Computed properties of CuMg2OH3 (P4/mmm)

This crystal was modelled from LiMg2OH3 (P4/mmm; itself a randomly generated crystal) by replacing Li by Cu.

PBEsol: plane-wave DFT (VASP), gave the structure
MACE-MPA-0: machine-learned potential, relaxed for itself

Computing times, on virtual CPUs of a shared server
Method | k-points | One run
PBEsol (VASP) | 9×9×9 | 1.9 min on 1 CPU
MACE-MPA-0 | n/a | under 1 s on 1 CPU
One run is the wall time to compute the 7-atom cell from scratch, at fixed geometry with those k-points, plus any analysis of its bands, orbitals and charges, which differs between methods.

A machine-learned potential finds that this structure, once disturbed, distorts and gains at least 66 meV per atom. The density of states is a broadened average over interpolated bands, and can be 20% or more from the value at the Fermi level itself.

The crystal is tetragonal (P4/mmm). Its primitive cell in fractional coordinates:
a, b, c = 4.034, 4.034, 4.229 Å; α, β, γ = 90°, 90°, 90°
H 0 0 0
H 0.5 0 0.5
H 0 0.5 0.5
Cu 0.5 0.5 0.5
O 0.5 0.5 0
Mg 0 0.5 0
Mg 0.5 0 0

Property | PBEsol | MACE-MPA-0
Formation energy (eV/atom) | −0.591 | −0.627
Volume per atom (Å³) | 9.83 | 10.15
Bulk modulus (GPa) | n/a | 83
Density of states at E_F (states/eV per atom) | 0.04 | n/a

It has no band gap in PBEsol.

At 0 K, MACE-MPA-0 finds it unstable, with imaginary vibration at the zone centre (down to 296i cm⁻¹).